Relaxed structures from a DFT study of an O vacancy near the interface of amorphous HfO2 on amorphous In2O3

They can include metastable forms and reference structures, such as a clean host or a free molecule. Learned potentials proposed many of the starting structures, and made any amorphous part.

A periodic cell (Hf40In52O157, charge +1, net moment 1 μB), relaxed in r2SCAN:
249
Lattice="11 0 0 0 11 0 0 0 26.2338" pbc="T T T"
O 5.767 9.438 0.245
Hf 5.409 5.549 0.288
O 3.676 6.533 0.333
Hf 7.648 8.088 0.284
O 9.444 7.123 0.358
O 0.992 0.769 0.461
O 10.879 4.462 0.501
In 9.754 0.126 0.613
O 7.688 0.729 0.63
O 2.658 3.623 0.992
In 1.66 5.594 0.953
O 2.751 9.687 1.052
In 0.695 2.741 1.307
In 5.702 0.32 1.369
O 3.747 1.243 1.548
In 4.205 8.267 1.492
O 6.294 7.166 1.578
O 8.631 9.311 1.687
O 9.815 1.873 1.858
In 7.911 2.915 2.027
In 10.721 8.326 1.962
O 5.407 4.676 2.054
O 1.601 7.381 2.194
In 2.099 0.128 2.448
O 6.081 2.039 2.535
In 4.145 3.052 2.686
O 8.169 4.836 2.852
O 0.997 4.876 2.912
O 0.178 10.192 3.054
O 1.316 1.959 3.211
O 5.595 10.184 3.216
In 6.389 5.959 3.441
In 7.475 9.252 3.39
O 4.255 7.473 3.458
In 10.049 5.323 3.572
O 10.063 7.44 3.769
In 10.21 1.423 3.904
In 2.325 6.485 3.93
O 8.182 2.106 4.072
O 3.458 4.497 4.176
O 7.188 7.574 4.447
O 2.664 10.571 4.473
In 6.311 1.005 4.554
O 4.351 2.002 4.619
In 1.526 3.609 4.624
O 10.393 3.435 4.663
In 4.22 9.063 4.894
O 7.905 10.547 4.921
In 0.777 9.626 5.063
O 6.385 5.015 5.39
O 2.23 8.095 5.374
In 8.275 3.585 5.596
O 1.288 5.581 5.616
O 10.681 0.492 5.679
O 9.216 5.479 5.658
In 8.961 7.514 5.655
In 4.754 3.729 5.818
In 3.187 0.877 6.129
O 6.657 2.398 6.243
O 5.073 10.689 6.166
O 1.808 2.543 6.38
O 10.346 8.914 6.478
O 4.617 7.907 6.667
In 8.967 10.557 6.684
In 10.765 4.979 7.026
In 6.027 6.336 7.144
In 2.642 6.753 7.069
O 7.57 7.906 7.166
O 4.185 5.198 7.273
O 9.638 3.139 7.412
In 0.325 1.608 7.521
O 4.178 2.34 7.465
O 1.862 10.9 7.602
In 5.98 1.382 7.904
In 5.706 9.34 7.895
O 7.385 10.773 8.1
O 1.573 5.04 8.17
O 10.075 6.499 8.291
O 10.11 0.141 8.397
In 2.984 3.637 8.576
O 7.294 5.158 8.592
O 1.697 7.731 8.632
In 0.373 9.311 8.571
O 4.696 10.962 9.038
In 8.26 7.2 9.082
O 5.968 7.655 9.128
In 8.7 3.52 9.339
O 1.503 2.189 9.354
In 2.654 0.369 9.601
O 6.625 2.398 9.627
In 0.683 6.104 9.716
O 9.557 8.887 9.68
O 10.44 4.405 9.998
In 8.619 10.843 9.985
O 4.06 4.187 10.226
In 6.047 4.512 10.185
O 1.323 10.027 10.453
O 9.339 1.845 10.639
In 5.57 0.851 10.889
O 6.665 10.032 10.895
In 0.359 2.912 11.074
O 7.93 7.337 11.196
O 3.585 7.45 11.246
In 5.685 8.028 11.176
O 7.842 4.3 11.315
O 3.587 1.15 11.357
O 0.471 7.175 11.467
O 1.686 4.74 11.557
O 5.744 5.925 11.754
In 9.699 8.311 11.784
In 2.013 8.632 11.826
In 3.667 5.448 11.967
O 9.05 10.336 12.038
In 8.285 2.618 12.424
O 6.721 1.237 12.536
O 0.969 1.637 12.741
In 7.676 5.899 12.751
O 10.247 3.72 12.892
In 0.244 5.545 12.946
In 3.05 2.302 13.019
O 4.48 3.744 13.147
O 5.849 8.686 13.218
In 7.201 10.284 13.174
In 10.514 0.056 13.283
O 0.197 9.094 13.268
O 9.513 6.829 13.412
O 3.129 9.097 13.531
O 9.278 1.608 14.014
O 7.234 3.549 14.187
O 1.638 3.977 14.241
O 3.987 6.128 14.186
O 3.646 1.096 14.612
Hf 0.147 2.714 14.586
O 6.721 6.072 14.609
O 8.709 9.331 14.626
Hf 4.548 8.15 14.716
Hf 5.424 4.364 14.815
O 0.775 6.453 14.782
In 2.258 10.488 14.766
O 0.521 0.613 15.135
Hf 10.417 8.061 15.052
O 6.888 0.395 15.164
Hf 2.454 5.552 15.525
Hf 7.961 2.256 15.606
O 9.718 3.67 15.673
O 1.178 8.891 15.651
O 6.207 8.473 15.894
O 3.618 3.905 15.966
O 3.882 9.816 16.017
Hf 4.938 0.666 16.157
O 5.928 2.653 16.269
O 9.226 6.562 16.287
O 3.345 7.245 16.332
Hf 8.081 10.103 16.421
Hf 7.149 6.857 16.473
O 9.159 0.845 16.557
O 0.946 2.529 16.62
O 5.726 5.386 16.752
O 10.025 9.329 16.814
Hf 0.108 0.848 17.347
Hf 9.44 4.781 17.305
Hf 2.191 8.542 17.306
O 1.84 5.162 17.444
O 8.08 3.265 17.482
O 6.228 10.756 17.515
O 3.707 1.178 17.654
Hf 2.619 3.199 17.655
O 7.885 8.394 17.796
O 1.464 10.459 17.847
Hf 6.293 4.014 18.022
O 0.649 7.533 18.25
O 7.703 5.638 18.305
O 4.463 3.437 18.58
Hf 9.885 8.638 18.722
O 8.508 10.451 18.723
O 10.683 4.507 18.794
O 10.1 1.625 19.004
O 1.54 1.701 18.984
O 3.221 9.103 18.96
Hf 6.654 9.657 19.052
O 5.887 7.742 19.167
Hf 2.937 0.138 19.293
Hf 1.299 5.904 19.446
O 2.209 3.943 19.655
O 3.166 6.494 19.709
O 9.174 7.216 19.966
Hf 0.282 2.96 20.102
O 6.179 4.472 20.146
O 10.468 9.958 20.139
O 4.959 10.339 20.103
Hf 7.243 6.376 20.285
Hf 4.27 7.942 20.276
Hf 8.972 0.601 20.356
Hf 4.17 3.567 20.544
O 7.213 1.749 20.559
O 3.77 1.581 20.75
O 0.678 7.636 20.985
O 7.305 10.178 21.009
O 0.365 4.945 21.19
O 2.05 10.567 21.17
O 9.617 2.436 21.341
O 8.54 5.093 21.274
O 5.477 6.879 21.479
Hf 5.72 0.644 21.574
Hf 7.503 3.454 21.802
O 1.142 2.393 21.941
Hf 10.031 6.51 21.91
Hf 0.468 9.468 21.864
O 3.277 4.642 21.969
O 7.836 7.51 22.055
O 5.442 2.754 22.18
O 9.508 10.954 22.269
Hf 2.556 0.97 22.74
O 4.297 10.84 22.736
O 9.941 8.455 22.822
Hf 8.046 9.496 22.907
Hf 1.417 4.337 23.025
O 6.474 4.81 23.062
Hf 10.265 1.707 23.244
O 0.793 6.299 23.3
O 6.857 0.286 23.417
Hf 6.414 6.807 23.401
O 0.818 0.285 23.528
O 8.272 2.747 23.495
Hf 4.5 4.294 23.598
O 6.13 8.836 23.588
O 3.067 2.702 23.743
O 9.321 6.154 23.942
O 1.233 8.761 23.88
O 10.875 3.486 24.038
O 4.52 6.358 23.959
Hf 2.53 7.052 24.447
O 2.573 4.985 24.547
Hf 4.981 10.21 24.586
O 3.088 0.397 24.816
Hf 10.405 7.773 24.816
O 8.486 8.927 24.848
O 9.385 0.975 24.928
O 3.502 8.845 24.905
Hf 7.445 1.678 25.071
In 9.428 4.563 25.282
O 6.844 6.508 25.405
O 5.467 1.078 25.499
O 5.027 3.847 25.502
Hf 1.762 10.058 25.515
O 1.103 7.096 25.823
In 3.559 2.221 25.851
O 7.884 3.438 26.135
O 10.864 9.415 26.214

A periodic cell (Hf40In52O157, charge +2), relaxed in r2SCAN:
249
Lattice="11 0 0 0 11 0 0 0 26.2338" pbc="T T T"
Hf 5.382 5.58 0.241
O 5.798 9.472 0.24
O 3.647 6.577 0.348
O 9.466 7.142 0.347
Hf 7.656 8.113 0.263
O 1.014 0.783 0.464
O 10.866 4.491 0.503
In 9.768 0.14 0.602
O 7.698 0.774 0.67
O 2.649 3.647 0.989
In 1.643 5.62 0.956
O 2.762 9.7 1.062
In 0.7 2.763 1.298
In 5.7 0.348 1.363
In 4.245 8.305 1.49
O 3.746 1.267 1.552
O 6.281 7.212 1.584
O 8.638 9.321 1.686
O 9.84 1.883 1.854
In 10.706 8.338 1.945
In 7.918 2.887 2.01
O 5.379 4.714 2.025
O 1.561 7.389 2.215
In 2.099 0.142 2.441
O 6.072 2.063 2.554
In 4.142 3.079 2.675
O 8.161 4.797 2.89
O 0.994 4.88 2.915
O 0.174 10.203 3.058
O 1.325 1.971 3.212
O 5.592 10.193 3.205
In 6.387 5.953 3.415
In 7.459 9.236 3.37
O 4.229 7.5 3.459
In 10.048 5.327 3.567
O 10.028 7.443 3.756
In 10.23 1.417 3.891
In 2.317 6.495 3.929
O 8.195 2.061 4.062
O 3.453 4.508 4.178
O 7.167 7.566 4.441
In 6.305 0.998 4.543
O 2.655 10.573 4.475
O 4.339 2.007 4.616
In 1.521 3.616 4.625
O 10.386 3.433 4.652
In 4.207 9.067 4.901
O 7.875 10.507 4.93
In 0.772 9.625 5.06
O 6.38 5.015 5.378
O 2.221 8.097 5.386
In 8.277 3.579 5.553
O 1.276 5.585 5.616
In 8.944 7.509 5.64
O 10.674 0.487 5.675
O 9.216 5.475 5.662
In 4.755 3.73 5.807
In 3.179 0.884 6.12
O 6.659 2.395 6.224
O 5.064 10.691 6.16
O 1.796 2.545 6.381
O 10.334 8.905 6.463
O 4.616 7.911 6.669
In 8.963 10.552 6.671
In 10.755 4.975 7.039
In 6.026 6.332 7.137
In 2.635 6.745 7.069
O 7.57 7.892 7.164
O 4.184 5.199 7.26
O 9.63 3.125 7.396
In 0.318 1.597 7.52
O 4.176 2.343 7.453
O 1.86 10.896 7.589
In 5.976 1.376 7.882
In 5.71 9.334 7.897
O 7.381 10.769 8.082
O 1.577 5.037 8.162
O 10.082 6.5 8.303
O 10.106 0.125 8.387
In 2.978 3.628 8.572
O 7.288 5.151 8.582
O 1.694 7.722 8.629
In 0.362 9.291 8.576
O 4.696 10.958 9.018
In 8.26 7.188 9.083
O 5.967 7.649 9.125
O 1.504 2.175 9.345
In 8.691 3.498 9.327
In 2.652 0.353 9.591
O 6.626 2.389 9.602
In 0.695 6.084 9.728
O 9.55 8.88 9.683
O 10.45 4.37 9.948
In 8.616 10.827 9.988
O 4.059 4.181 10.214
In 6.046 4.504 10.18
O 1.33 10.008 10.445
O 9.332 1.825 10.625
In 5.576 0.834 10.873
O 6.672 10.021 10.868
In 0.357 2.904 11.071
O 7.93 7.319 11.193
O 3.584 7.441 11.25
In 5.689 8.013 11.18
O 3.595 1.139 11.334
O 7.846 4.284 11.294
O 1.675 4.749 11.529
O 0.465 7.174 11.463
O 5.745 5.908 11.751
In 9.694 8.298 11.797
In 2.012 8.621 11.84
In 3.664 5.435 11.968
O 9.051 10.321 12.045
In 8.289 2.609 12.42
O 6.728 1.225 12.512
O 0.975 1.63 12.733
In 7.683 5.877 12.748
O 10.248 3.71 12.869
In 3.058 2.267 13.016
In 0.246 5.535 12.951
O 4.466 3.731 13.142
O 5.847 8.687 13.213
In 7.204 10.28 13.188
In 10.515 0.042 13.295
O 0.213 9.087 13.281
O 9.514 6.818 13.413
O 3.131 9.079 13.546
O 9.287 1.604 14.009
O 7.229 3.539 14.171
O 1.628 3.98 14.232
O 3.995 6.118 14.187
O 3.66 1.056 14.596
Hf 0.151 2.703 14.588
O 6.731 6.062 14.6
O 8.723 9.321 14.641
Hf 4.551 8.133 14.724
Hf 5.42 4.359 14.813
O 0.789 6.461 14.763
In 2.258 10.46 14.791
O 6.905 0.397 15.145
O 0.529 0.595 15.133
Hf 10.433 8.056 15.071
Hf 2.45 5.55 15.533
Hf 7.967 2.256 15.603
O 9.719 3.677 15.656
O 1.193 8.861 15.697
O 6.208 8.458 15.889
O 3.615 3.902 15.961
O 3.875 9.798 16.059
Hf 4.944 0.669 16.16
O 5.932 2.649 16.265
O 9.254 6.568 16.292
O 3.358 7.228 16.349
Hf 8.088 10.11 16.433
Hf 7.167 6.852 16.461
O 9.164 0.853 16.564
O 0.935 2.512 16.613
O 5.739 5.383 16.745
O 10.044 9.362 16.836
Hf 9.454 4.776 17.3
Hf 2.243 8.555 17.345
Hf 0.119 0.824 17.358
O 1.796 5.138 17.427
O 8.085 3.271 17.475
O 6.249 10.743 17.471
O 3.699 1.201 17.63
Hf 2.614 3.182 17.652
O 7.883 8.383 17.805
O 1.513 10.453 17.864
Hf 6.294 4.015 18.024
O 7.716 5.642 18.296
O 0.677 7.546 18.276
O 4.456 3.452 18.583
Hf 9.875 8.636 18.724
O 8.485 10.441 18.746
O 10.673 4.497 18.813
O 10.11 1.588 19.019
O 1.536 1.7 18.969
O 3.232 9.065 19.092
Hf 6.613 9.678 19.061
O 5.883 7.752 19.229
Hf 2.96 0.16 19.314
Hf 1.276 5.879 19.433
O 3.232 6.309 19.615
O 2.181 3.925 19.659
O 9.254 7.162 19.962
O 4.982 10.6 19.952
Hf 0.277 2.943 20.111
O 6.187 4.497 20.136
O 10.443 9.905 20.19
Hf 7.27 6.379 20.267
Hf 4.222 7.755 20.294
Hf 8.95 0.604 20.372
Hf 4.137 3.631 20.541
O 7.216 1.771 20.559
O 3.703 1.654 20.79
O 0.828 7.595 21.011
O 7.241 10.189 21.018
O 0.364 4.956 21.205
O 2.031 10.619 21.161
O 9.609 2.454 21.336
O 8.531 5.104 21.302
Hf 5.681 0.706 21.546
O 5.474 6.813 21.538
Hf 7.5 3.458 21.806
Hf 0.554 9.396 21.845
Hf 10.019 6.502 21.925
O 1.115 2.411 21.971
O 3.257 4.7 21.99
O 7.841 7.547 22.002
O 5.426 2.787 22.16
O 9.423 0.011 22.294
Hf 2.546 0.992 22.742
O 4.287 10.826 22.699
O 9.963 8.475 22.793
Hf 8.035 9.518 22.892
Hf 1.385 4.36 23.05
O 6.489 4.782 23.107
Hf 10.259 1.709 23.242
O 6.818 0.275 23.448
O 0.661 6.293 23.39
Hf 6.519 6.776 23.422
O 0.816 0.292 23.548
O 8.259 2.728 23.489
Hf 4.498 4.311 23.604
O 6.149 8.8 23.615
O 3.046 2.73 23.755
O 9.187 6.196 23.923
O 1.286 8.751 23.859
O 10.838 3.508 24.05
O 4.611 6.338 24.089
O 2.57 5.027 24.543
Hf 2.584 7.082 24.503
Hf 5.02 10.238 24.552
O 3.109 0.407 24.803
Hf 10.423 7.772 24.792
O 8.505 8.934 24.832
O 9.383 0.989 24.943
O 3.538 8.865 24.926
Hf 7.449 1.69 25.074
In 9.407 4.606 25.281
O 6.892 6.495 25.448
O 5.473 1.096 25.512
O 5.007 3.848 25.513
Hf 1.782 10.071 25.505
In 3.551 2.23 25.849
O 1.129 7.152 25.839
O 7.888 3.451 26.135
O 10.875 9.434 26.191

A periodic cell (Hf40In52O157), relaxed in r2SCAN:
249
Lattice="11 0 0 0 11 0 0 0 26.2338" pbc="T T T"
O 5.916 9.492 0.114
Hf 5.369 5.617 0.222
Hf 7.638 8.135 0.239
O 3.645 6.641 0.344
O 9.482 7.11 0.28
O 1.014 0.787 0.441
O 10.878 4.512 0.475
In 9.786 0.141 0.621
O 7.712 0.769 0.667
O 2.64 3.666 0.964
In 1.641 5.643 0.974
O 2.782 9.704 1.034
In 5.704 0.337 1.329
In 0.695 2.777 1.283
O 3.748 1.278 1.526
O 6.241 7.235 1.549
In 4.281 8.354 1.613
O 8.646 9.286 1.659
O 9.825 1.915 1.847
In 10.71 8.329 1.93
In 7.9 2.929 2.014
O 5.38 4.697 1.986
O 1.586 7.412 2.219
In 2.104 0.143 2.431
O 6.081 2.018 2.556
In 4.146 3.074 2.668
O 8.136 4.866 2.814
O 0.977 4.89 2.911
O 5.422 9.944 2.961
O 0.16 10.214 2.989
O 1.315 1.976 3.188
In 7.396 9.252 3.324
In 6.318 5.967 3.421
O 4.251 7.375 3.521
In 10.015 5.333 3.559
O 10.071 7.451 3.756
In 10.209 1.464 3.891
In 2.299 6.48 3.943
O 8.184 2.156 4.081
O 3.45 4.483 4.166
O 7.172 7.575 4.401
O 2.632 10.562 4.453
In 6.32 1.075 4.585
O 4.349 1.997 4.613
In 1.523 3.606 4.618
O 10.393 3.462 4.674
In 4.173 9.028 4.909
O 7.816 10.555 4.86
In 0.731 9.614 5.011
O 6.362 5.016 5.379
O 2.193 8.099 5.382
In 8.261 3.615 5.62
O 1.306 5.57 5.632
In 8.923 7.536 5.616
O 10.644 0.492 5.652
O 9.203 5.503 5.651
In 4.729 3.731 5.822
In 3.174 0.859 6.117
O 5.055 10.662 6.119
O 6.652 2.419 6.275
O 1.797 2.525 6.366
O 10.308 8.925 6.456
In 8.927 10.568 6.641
O 4.584 7.89 6.693
In 10.76 4.992 7.008
In 6.013 6.323 7.148
In 2.631 6.752 7.083
O 7.541 7.903 7.148
O 4.171 5.184 7.29
O 9.64 3.157 7.424
In 0.309 1.605 7.513
O 4.161 2.324 7.466
O 1.844 10.9 7.612
In 5.97 1.39 7.929
In 5.695 9.333 7.885
O 7.368 10.771 8.087
O 1.556 5.035 8.187
O 10.058 6.491 8.294
O 10.083 0.141 8.375
In 2.976 3.634 8.582
O 7.292 5.152 8.599
O 1.678 7.738 8.64
In 0.361 9.327 8.551
O 4.689 10.951 9.041
In 8.246 7.211 9.072
O 5.974 7.656 9.137
O 1.492 2.189 9.36
In 8.711 3.529 9.352
In 2.644 0.366 9.604
O 6.622 2.39 9.653
In 0.656 6.12 9.711
O 9.558 8.883 9.686
In 8.617 10.837 9.981
O 10.426 4.432 10.063
O 4.058 4.175 10.235
In 6.046 4.501 10.188
O 1.307 10.032 10.473
O 9.351 1.837 10.651
In 5.569 0.837 10.899
O 6.668 10.021 10.913
In 0.368 2.912 11.083
O 7.936 7.332 11.201
In 5.692 8.021 11.185
O 7.837 4.284 11.331
O 3.594 7.444 11.261
O 3.584 1.131 11.37
O 0.485 7.172 11.48
O 1.698 4.715 11.592
O 5.747 5.915 11.763
In 9.709 8.3 11.789
In 2.024 8.631 11.825
In 3.67 5.435 11.969
O 9.056 10.318 12.054
In 8.291 2.601 12.433
O 6.725 1.224 12.544
In 7.69 5.891 12.744
O 0.976 1.631 12.754
O 10.25 3.704 12.915
In 0.242 5.531 12.944
In 3.057 2.281 13.031
O 4.484 3.727 13.162
O 5.849 8.673 13.241
In 7.207 10.27 13.186
In 10.543 0.058 13.255
O 0.211 9.092 13.307
O 9.525 6.823 13.419
O 3.127 9.063 13.56
O 9.289 1.586 14.026
O 7.235 3.528 14.201
O 4.004 6.111 14.203
O 1.643 3.95 14.271
O 3.661 1.045 14.605
Hf 0.152 2.692 14.601
O 6.748 6.055 14.605
Hf 4.55 8.117 14.73
O 8.7 9.274 14.672
Hf 5.43 4.354 14.819
O 0.795 6.448 14.765
In 2.254 10.446 14.793
O 0.528 0.577 15.145
Hf 10.444 8.052 15.07
O 6.912 0.385 15.158
Hf 2.452 5.537 15.538
Hf 7.971 2.242 15.614
O 9.723 3.663 15.679
O 1.207 8.84 15.722
O 6.184 8.436 15.922
O 3.629 3.896 15.977
O 3.866 9.787 16.08
Hf 4.945 0.661 16.161
O 5.934 2.632 16.283
O 9.272 6.561 16.304
O 3.366 7.207 16.37
Hf 8.095 10.101 16.441
Hf 7.178 6.844 16.456
O 9.168 0.843 16.58
O 0.935 2.492 16.629
O 5.747 5.379 16.75
O 10.063 9.376 16.848
Hf 9.458 4.769 17.31
Hf 0.126 0.796 17.359
O 1.786 5.122 17.425
Hf 2.274 8.551 17.36
O 8.088 3.26 17.492
O 6.255 10.732 17.47
O 3.696 1.197 17.624
Hf 2.614 3.17 17.653
O 7.892 8.371 17.812
O 1.528 10.437 17.889
Hf 6.292 4.002 18.023
O 7.719 5.635 18.288
O 0.699 7.545 18.291
O 4.455 3.438 18.586
Hf 9.887 8.631 18.728
O 10.677 4.488 18.821
O 8.489 10.427 18.756
O 10.124 1.566 19.023
O 1.544 1.689 18.977
O 3.257 9.044 19.135
Hf 6.608 9.673 19.063
O 5.879 7.752 19.248
Hf 2.971 0.159 19.323
Hf 1.281 5.871 19.441
O 3.263 6.257 19.589
O 2.177 3.916 19.658
O 9.299 7.125 19.935
O 4.997 10.66 19.912
Hf 0.284 2.933 20.113
O 6.187 4.497 20.122
Hf 7.274 6.375 20.247
O 10.449 9.871 20.218
Hf 4.219 7.694 20.323
Hf 8.951 0.602 20.375
O 7.223 1.776 20.541
Hf 4.133 3.644 20.541
O 3.69 1.669 20.794
O 0.929 7.563 21.02
O 7.229 10.197 21.006
O 0.366 4.96 21.204
O 2.036 10.632 21.154
O 9.613 2.461 21.324
O 8.522 5.098 21.289
Hf 5.677 0.719 21.532
O 5.505 6.772 21.545
Hf 7.502 3.449 21.799
Hf 0.621 9.348 21.845
Hf 9.989 6.495 21.925
O 7.867 7.563 21.941
O 1.11 2.424 21.98
O 3.249 4.721 21.979
O 5.424 2.792 22.142
O 9.388 0.04 22.297
Hf 2.55 1.005 22.743
O 4.288 10.83 22.67
O 9.987 8.486 22.765
Hf 8.039 9.524 22.873
Hf 1.356 4.381 23.057
O 6.496 4.765 23.1
Hf 10.257 1.712 23.247
O 6.816 0.262 23.439
O 0.51 6.259 23.433
Hf 6.633 6.747 23.433
O 0.819 0.284 23.532
O 8.249 2.693 23.463
Hf 4.499 4.338 23.596
O 6.162 8.773 23.557
O 3.035 2.756 23.748
O 1.345 8.726 23.831
O 9.039 6.214 23.86
O 10.806 3.526 24.044
O 4.688 6.339 24.139
O 2.583 5.078 24.495
Hf 5.07 10.243 24.522
Hf 2.673 7.121 24.576
O 3.122 0.423 24.778
Hf 10.436 7.772 24.774
O 8.505 8.909 24.791
O 9.399 0.991 24.948
O 3.584 8.902 24.908
Hf 7.466 1.698 25.085
In 9.386 4.689 25.305
O 5.484 1.117 25.494
O 4.996 3.867 25.497
O 6.935 6.464 25.465
Hf 1.799 10.086 25.499
In 3.558 2.245 25.838
O 1.149 7.169 25.831
O 7.894 3.456 26.113
O 10.879 9.437 26.129

A periodic cell (Hf40In52O157, charge +2), relaxed in HSE06:
249
Lattice="11 0 0 0 11 0 0 0 26.2338" pbc="T T T"
O 10.863 9.405 0.051
Hf 5.4 5.541 0.308
Hf 7.627 8.08 0.312
O 5.721 9.424 0.299
O 3.663 6.504 0.372
O 9.416 7.147 0.415
O 0.985 0.754 0.484
O 10.876 4.404 0.535
In 9.739 0.11 0.617
O 7.687 0.715 0.639
O 2.658 3.595 1.007
In 1.642 5.557 0.957
O 2.734 9.684 1.08
In 0.705 2.699 1.314
In 5.703 0.319 1.385
In 4.165 8.25 1.476
O 3.755 1.241 1.573
O 6.291 7.129 1.602
O 8.596 9.309 1.734
O 9.825 1.822 1.89
In 7.936 2.868 2.021
In 10.695 8.314 1.997
O 5.425 4.663 2.079
O 1.554 7.342 2.181
In 2.095 0.117 2.465
O 6.104 2.031 2.547
In 4.165 3.048 2.691
O 8.216 4.777 2.857
O 1.009 4.868 2.933
O 0.202 10.153 3.096
O 1.314 1.945 3.223
O 5.618 10.236 3.26
In 6.486 5.906 3.426
In 7.448 9.258 3.423
O 4.18 7.562 3.452
In 10.072 5.292 3.584
O 10.072 7.39 3.787
In 10.229 1.433 3.929
In 2.302 6.504 3.923
O 8.204 2.097 4.096
O 3.458 4.492 4.174
O 7.223 7.545 4.42
O 2.653 10.587 4.507
In 6.323 1.015 4.561
O 4.373 2.021 4.632
In 1.545 3.609 4.624
O 10.417 3.426 4.684
In 4.187 9.084 4.913
O 7.884 10.533 4.958
In 0.779 9.633 5.089
O 6.394 5.016 5.393
O 2.212 8.094 5.389
In 8.295 3.566 5.611
O 1.304 5.577 5.621
In 8.972 7.483 5.648
O 10.669 0.485 5.691
O 9.227 5.452 5.664
In 4.76 3.754 5.808
In 3.197 0.901 6.135
O 6.67 2.398 6.248
O 5.049 10.7 6.179
O 1.796 2.526 6.368
O 10.329 8.909 6.462
O 4.625 7.936 6.668
In 8.97 10.544 6.69
In 10.778 4.97 7.027
In 6.024 6.355 7.144
In 2.636 6.75 7.062
O 4.189 5.232 7.243
O 7.589 7.86 7.151
O 9.652 3.141 7.426
In 0.334 1.595 7.528
O 4.184 2.38 7.453
O 1.872 10.917 7.609
In 5.978 1.4 7.9
In 5.695 9.367 7.899
O 7.381 10.78 8.08
O 1.58 5.032 8.169
O 10.069 6.459 8.301
O 10.116 0.131 8.389
In 2.987 3.643 8.586
O 7.285 5.161 8.604
O 1.664 7.714 8.597
In 0.385 9.317 8.59
O 4.7 10.989 9.021
In 8.269 7.199 9.07
O 5.982 7.695 9.112
O 1.516 2.19 9.352
In 8.712 3.531 9.352
In 2.667 0.381 9.605
O 6.617 2.399 9.618
In 0.681 6.089 9.713
O 9.568 8.887 9.666
O 10.458 4.384 9.996
In 8.623 10.835 9.985
O 4.075 4.223 10.197
In 6.059 4.504 10.192
O 1.381 10.002 10.425
O 9.325 1.844 10.619
In 5.59 0.845 10.882
O 6.681 10.042 10.852
In 0.369 2.914 11.086
O 7.949 7.332 11.172
O 3.599 7.449 11.246
In 5.695 8.024 11.162
O 3.618 1.172 11.331
O 7.845 4.288 11.317
O 0.476 7.176 11.445
O 1.692 4.757 11.547
O 5.758 5.929 11.731
In 9.71 8.307 11.774
In 2.021 8.616 11.824
In 3.678 5.45 11.958
O 9.067 10.326 12.025
In 8.296 2.61 12.424
O 6.752 1.213 12.511
O 0.985 1.637 12.727
In 7.684 5.908 12.73
O 10.262 3.719 12.879
In 0.256 5.542 12.942
In 3.068 2.279 13.016
O 4.464 3.745 13.127
O 5.849 8.708 13.181
O 0.201 9.089 13.249
In 7.218 10.277 13.168
In 10.5 0.032 13.319
O 9.522 6.824 13.383
O 3.125 9.109 13.508
O 9.294 1.603 14.001
O 7.226 3.5 14.176
O 1.633 3.988 14.236
O 3.996 6.127 14.173
O 3.651 1.092 14.606
Hf 0.159 2.71 14.575
O 6.746 6.03 14.584
O 8.736 9.351 14.602
Hf 4.546 8.16 14.698
Hf 5.435 4.348 14.801
O 0.785 6.457 14.764
In 2.275 10.483 14.766
Hf 10.426 8.051 15.039
O 0.544 0.613 15.121
O 6.9 0.381 15.162
Hf 2.467 5.548 15.511
Hf 7.971 2.238 15.604
O 1.178 8.905 15.643
O 9.719 3.641 15.671
O 6.229 8.446 15.844
O 3.628 3.906 15.956
O 3.917 9.818 15.971
Hf 4.951 0.654 16.155
O 5.937 2.639 16.266
O 9.22 6.53 16.268
O 3.329 7.263 16.298
Hf 8.09 10.082 16.414
O 9.176 0.819 16.549
Hf 7.157 6.835 16.456
O 0.961 2.526 16.608
O 5.741 5.364 16.725
O 10.008 9.266 16.807
Hf 0.117 0.857 17.346
Hf 9.435 4.759 17.299
Hf 2.161 8.522 17.309
O 1.866 5.162 17.44
O 8.078 3.248 17.475
O 6.235 10.733 17.512
O 3.708 1.153 17.649
Hf 2.631 3.198 17.646
O 7.87 8.381 17.783
O 1.438 10.438 17.864
Hf 6.295 4.001 18.01
O 0.634 7.511 18.247
O 7.697 5.619 18.299
O 4.473 3.414 18.58
Hf 9.878 8.622 18.734
O 8.516 10.427 18.721
O 10.691 4.487 18.774
O 3.274 9.123 18.882
O 10.107 1.613 19.003
O 1.548 1.698 18.971
Hf 6.666 9.637 19.048
O 5.896 7.732 19.182
Hf 2.928 0.126 19.284
Hf 1.302 5.883 19.438
O 2.224 3.937 19.648
O 3.115 6.569 19.739
O 9.116 7.231 19.977
Hf 0.286 2.95 20.099
O 6.181 4.447 20.147
O 10.468 9.965 20.135
O 4.971 10.264 20.155
Hf 7.23 6.363 20.3
Hf 4.277 7.992 20.273
Hf 8.982 0.581 20.357
Hf 4.187 3.525 20.545
O 7.219 1.726 20.581
O 3.786 1.538 20.75
O 0.586 7.646 20.97
O 7.328 10.159 21.016
O 0.355 4.915 21.174
O 2.058 10.516 21.179
O 9.632 2.401 21.345
O 8.537 5.083 21.283
O 5.459 6.896 21.477
Hf 5.74 0.611 21.592
Hf 7.496 3.446 21.81
O 1.158 2.369 21.931
Hf 10.04 6.502 21.917
Hf 0.42 9.485 21.878
O 3.298 4.594 21.967
O 7.825 7.474 22.108
O 5.45 2.732 22.183
O 9.535 10.914 22.271
Hf 2.565 0.946 22.734
O 4.307 10.834 22.766
O 9.927 8.43 22.855
Hf 8.041 9.468 22.924
Hf 1.444 4.309 23.004
O 6.46 4.807 23.064
Hf 10.27 1.688 23.242
O 0.921 6.286 23.198
O 6.872 0.272 23.42
Hf 6.347 6.807 23.399
O 0.825 0.266 23.518
O 8.281 2.731 23.499
Hf 4.495 4.266 23.611
O 6.126 8.835 23.62
O 3.087 2.667 23.75
O 1.171 8.75 23.949
O 10.903 3.453 24.034
O 9.445 6.117 23.988
O 4.476 6.334 23.958
Hf 2.486 7.011 24.433
O 2.571 4.94 24.555
Hf 4.951 10.19 24.613
O 3.081 0.385 24.842
O 9.39 0.954 24.933
Hf 10.372 7.795 24.866
O 3.465 8.828 24.921
O 8.478 8.931 24.884
Hf 7.454 1.653 25.068
In 9.475 4.502 25.278
O 6.808 6.523 25.409
O 5.471 1.051 25.516
O 5.033 3.833 25.522
Hf 1.75 10.053 25.534
O 1.048 6.995 25.8
In 3.571 2.208 25.86
O 7.929 3.401 26.142
